Relaxed structures: CdS0.6875Se0.3125/ZnS0.3125Te0.6875 on InP(001)

Each layer is strained to the substrate's lattice, and an alloy is one quasirandom cell.

A superlattice of the two layers (Cd24S27Se6Te15Zn24), relaxed in r2SCAN:
96
Lattice="8.3226 0 0 0 8.3226 0 0 0 35.5519" pbc="T T T"
Cd 0.03 4.184 0.636
Cd 0.052 8.309 0.653
Cd 4.135 4.311 0.779
Cd 4.106 8.175 0.811
S 2.041 4.201 2.231
S 6.283 4.201 2.181
S 2.034 8.29 2.259
Se 6.287 8.291 2.267
Cd 2.079 2.086 3.677
Cd 6.246 2.166 3.736
Cd 2.055 6.243 3.764
Cd 6.272 6.163 3.82
S 0.02 2.083 5.196
S 4.144 2.083 5.185
S 4.146 6.246 5.238
S 0.021 6.245 5.283
Cd 0.004 0.029 6.724
Cd 4.162 0.024 6.718
Cd 0.063 4.137 6.694
Cd 4.102 4.144 6.684
S 2.081 0.024 8.217
S 6.247 0.026 8.209
S 2.081 4.141 8.226
Se 6.244 4.141 8.225
Cd 2.029 2.087 9.739
Cd 2.081 6.24 9.668
Cd 6.245 6.307 9.732
Cd 6.305 2.021 9.805
S 0.024 2.097 11.327
Se 4.148 2.099 11.318
Se 0.021 6.227 11.325
Se 4.144 6.224 11.321
Cd 0.07 0.057 12.847
Cd 4.097 0.004 12.897
Cd 8.303 4.105 12.923
Cd 4.189 4.156 12.978
S 2.072 0.016 14.414
Se 6.256 0.016 14.403
S 2.073 4.142 14.409
S 6.257 4.142 14.482
Cd 2.085 2.08 15.909
Cd 2.099 6.239 15.856
Cd 6.24 2.09 16.026
Cd 6.23 6.227 15.975
S 0.045 2.051 17.444
S 0.048 6.279 17.367
S 4.119 6.259 17.43
S 4.117 2.038 17.46
Zn 0.028 4.201 18.517
Zn 4.135 4.149 18.591
Zn 0.143 8.285 18.681
Zn 4.017 8.302 18.738
Te 2.049 4.187 20.122
Te 6.275 4.189 20.093
S 2.05 8.285 20.11
Te 6.271 8.294 20.147
Zn 1.936 1.925 21.453
Zn 6.437 2.105 21.637
Zn 2.059 6.379 21.583
Zn 6.259 6.217 21.744
S 0.077 2.082 22.929
Te 4.125 2.083 22.908
S 0.054 6.24 22.922
S 4.104 6.226 22.904
Zn 0.025 8.311 24.13
Zn 0.147 4.185 24.231
Zn 4.141 8.149 24.236
Zn 3.998 4.31 24.327
S 2.051 4.197 25.698
Te 6.258 4.186 25.732
Te 6.267 8.3 25.719
Te 2.055 8.309 25.756
Zn 2.063 2.274 27.112
Zn 2.058 6.072 27.145
Zn 6.223 2.06 27.293
Zn 6.259 6.265 27.331
Te 0.043 2.076 28.802
Te 4.087 2.068 28.804
Te 0.06 6.25 28.811
Te 4.102 6.241 28.813
Zn 8.301 4.177 30.34
Zn 4.152 4.146 30.37
Zn 0.198 8.304 30.433
Zn 3.956 8.317 30.464
Te 6.26 8.299 31.832
Te 2.048 4.182 31.904
Te 6.25 4.182 31.922
S 2.053 8.296 31.912
Zn 1.938 1.934 33.262
Zn 6.43 2.047 33.402
Zn 2.066 6.373 33.384
Zn 6.231 6.277 33.506
S 0.057 2.057 34.694
Te 4.142 2.057 34.712
S 0.023 6.268 34.667
S 4.118 6.27 34.667
